Relaxed structures: P63/mmc TaS2(0001) on Pnnm CuSe2(010)

12 cells of TaS2(0001) on 6 of CuSe2(010), with [1-210] along [100]; the film is strained by +0.5% and −2.6% in the plane and +0.9% along its normal. The learned potential PET-MAD placed the film on the substrate, for up to three pairs of terminations. DFT then relaxed up to 6 Å on each side of the interface, with the rest of the substrate held and the rest of the film rigid, and the same atoms of each slab alone.

The interface (24 Cu, 48 S, 48 Se and 24 Ta atoms), relaxed in r2SCAN+rVV10:
144
Lattice="0 10.012 0 -11.2114 0 0 0 0 36" pbc="T T F"
Se -7.483 3.913 6.546
Se -3.746 3.913 6.546
Se -0.009 3.913 6.546
Se -7.483 8.919 6.546
Se -3.746 8.919 6.546
Se -0.009 8.919 6.546
Cu -9.351 2.552 7.458
Cu -5.614 2.552 7.458
Cu -1.877 2.552 7.458
Cu -9.351 7.558 7.458
Cu -5.614 7.558 7.458
Cu -1.877 7.558 7.458
Se -7.48 0.889 7.819
Se -3.743 0.889 7.819
Se -0.006 0.889 7.819
Se -7.48 5.895 7.819
Se -3.743 5.895 7.819
Se -0.006 5.895 7.819
Se -9.348 3.469 9.738
Se -5.611 3.469 9.738
Se -1.874 3.469 9.738
Se -9.348 8.475 9.738
Se -5.611 8.475 9.738
Se -1.874 8.475 9.738
Cu -7.481 0.02 10.37
Cu -3.744 0.02 10.37
Cu -0.006 0.02 10.37
Cu -7.481 5.026 10.37
Cu -3.744 5.026 10.37
Cu -0.006 5.026 10.37
Se -9.347 1.563 11.1
Se -5.609 1.563 11.1
Se -1.872 1.563 11.1
Se -9.347 6.569 11.1
Se -5.609 6.569 11.1
Se -1.872 6.569 11.1
Se -7.476 4.071 12.822
Se -3.735 4.067 12.837
Se -0.009 4.073 12.837
Se -11.206 9.08 12.832
Se -7.479 9.067 12.838
Se -3.747 9.082 12.826
Cu -9.34 2.522 13.487
Cu -5.616 2.523 13.497
Cu -1.869 2.525 13.51
Cu -9.349 7.529 13.511
Cu -5.601 7.525 13.504
Cu -1.873 7.534 13.48
Se -7.477 0.956 14.205
Se -3.741 0.98 14.192
Se -0.001 0.977 14.197
Se -7.477 5.98 14.189
Se -3.735 5.97 14.204
Se -0.003 5.979 14.204
Se -9.34 3.429 16.05
Se -1.874 8.449 16.029
Se -5.614 3.416 16.1
Se -5.606 8.416 16.129
Se -1.868 3.421 16.201
Se -9.343 8.418 16.186
Cu -7.477 0.013 16.515
Cu -3.739 0.028 16.475
Cu 0 0.038 16.487
Cu -7.475 5.015 16.468
Cu -3.736 5.038 16.508
Cu -0.004 5.049 16.505
Se -5.617 1.409 17.345
Se -9.328 1.454 17.328
Se -1.878 6.488 17.328
Se -1.875 1.365 17.4
Se -9.326 6.367 17.39
Se -5.618 6.398 17.359
S -10.109 0.985 20.338
S -4.463 0.998 20.31
S -7.293 2.67 20.274
S -1.673 2.679 20.345
S -10.101 4.338 20.295
S -4.478 4.339 20.283
S -7.295 6.004 20.29
S -10.107 7.686 20.321
S -4.467 7.675 20.295
S -7.294 9.344 20.264
S -1.68 9.345 20.314
S -1.675 5.988 20.359
Ta -5.423 2.665 21.849
Ta -5.42 9.341 21.847
Ta -8.209 1.003 21.854
Ta -2.613 1.001 21.891
Ta -11.008 2.672 21.89
Ta -8.211 4.335 21.855
Ta -2.63 4.33 21.899
Ta -11.005 6.008 21.89
Ta -5.424 6.008 21.852
Ta -8.213 7.673 21.854
Ta -2.614 7.677 21.885
Ta -11.026 9.337 21.905
S -10.078 0.999 23.443
S -4.502 1 23.422
S -7.29 2.668 23.413
S -10.078 4.337 23.433
S -4.509 4.338 23.421
S -7.292 6.005 23.416
S -1.682 6.007 23.449
S -10.076 7.673 23.446
S -4.498 7.674 23.418
S -7.289 9.342 23.404
S -1.678 2.666 23.454
S -1.692 9.343 23.451
S -6.444 0.992 26.407
S -0.838 0.992 26.407
S -9.246 2.661 26.407
S -3.641 2.661 26.407
S -6.444 4.329 26.407
S -0.838 4.329 26.407
S -9.246 5.998 26.407
S -3.641 5.998 26.407
S -6.444 7.667 26.407
S -0.838 7.667 26.407
S -9.246 9.335 26.407
S -3.641 9.335 26.407
Ta -8.326 0.993 27.963
Ta -2.72 0.993 27.963
Ta -11.129 2.661 27.963
Ta -5.523 2.661 27.963
Ta -8.326 4.33 27.963
Ta -2.72 4.33 27.963
Ta -11.129 5.999 27.963
Ta -5.523 5.999 27.963
Ta -8.326 7.667 27.963
Ta -2.72 7.667 27.963
Ta -11.129 9.336 27.963
Ta -5.523 9.336 27.963
S -6.444 0.991 29.535
S -0.838 0.991 29.535
S -9.247 2.66 29.535
S -3.641 2.66 29.535
S -6.444 4.329 29.535
S -0.838 4.329 29.535
S -9.247 5.997 29.535
S -3.641 5.997 29.535
S -6.444 7.666 29.535
S -0.838 7.666 29.535
S -9.247 9.335 29.535
S -3.641 9.335 29.535

The strained slab of P63/mmc TaS2(0001) alone (48 S and 24 Ta atoms), relaxed in r2SCAN+rVV10:
72
Lattice="0 10.012 0 -11.2114 0 0 0 0 22.4" pbc="T T F"
S -10.094 1.009 6.59
S -4.489 1.009 6.59
S -7.292 2.678 6.59
S -1.686 2.678 6.59
S -10.094 4.346 6.59
S -4.489 4.346 6.59
S -7.292 6.015 6.59
S -1.686 6.015 6.59
S -10.094 7.684 6.59
S -4.489 7.684 6.59
S -7.292 9.352 6.59
S -1.686 9.352 6.59
Ta -8.223 1.009 8.158
Ta -2.617 1.009 8.158
Ta -11.026 2.678 8.158
Ta -5.42 2.678 8.158
Ta -8.223 4.347 8.158
Ta -2.617 4.347 8.158
Ta -11.026 6.015 8.158
Ta -5.42 6.015 8.158
Ta -8.223 7.684 8.158
Ta -2.617 7.684 8.158
Ta -11.026 9.353 8.158
Ta -5.42 9.353 8.158
S -10.094 1.009 9.717
S -4.488 1.009 9.717
S -7.291 2.678 9.717
S -1.685 2.678 9.717
S -10.094 4.346 9.717
S -4.488 4.346 9.717
S -7.291 6.015 9.717
S -1.685 6.015 9.717
S -10.094 7.684 9.717
S -4.488 7.684 9.717
S -7.291 9.352 9.717
S -1.685 9.352 9.717
S -6.353 1.004 12.687
S -0.748 1.004 12.687
S -9.156 2.672 12.687
S -3.551 2.672 12.687
S -6.353 4.341 12.687
S -0.748 4.341 12.687
S -9.156 6.01 12.687
S -3.551 6.01 12.687
S -6.353 7.678 12.687
S -0.748 7.678 12.687
S -9.156 9.347 12.687
S -3.551 9.347 12.687
Ta -8.235 1.004 14.243
Ta -2.63 1.004 14.243
Ta -11.038 2.673 14.243
Ta -5.433 2.673 14.243
Ta -8.235 4.342 14.243
Ta -2.63 4.342 14.243
Ta -11.038 6.011 14.243
Ta -5.433 6.011 14.243
Ta -8.235 7.679 14.243
Ta -2.63 7.679 14.243
Ta -11.038 9.348 14.243
Ta -5.433 9.348 14.243
S -6.354 1.003 15.814
S -0.748 1.003 15.814
S -9.157 2.672 15.814
S -3.551 2.672 15.814
S -6.354 4.341 15.814
S -0.748 4.341 15.814
S -9.157 6.009 15.814
S -3.551 6.009 15.814
S -6.354 7.678 15.814
S -0.748 7.678 15.814
S -9.157 9.347 15.814
S -3.551 9.347 15.814
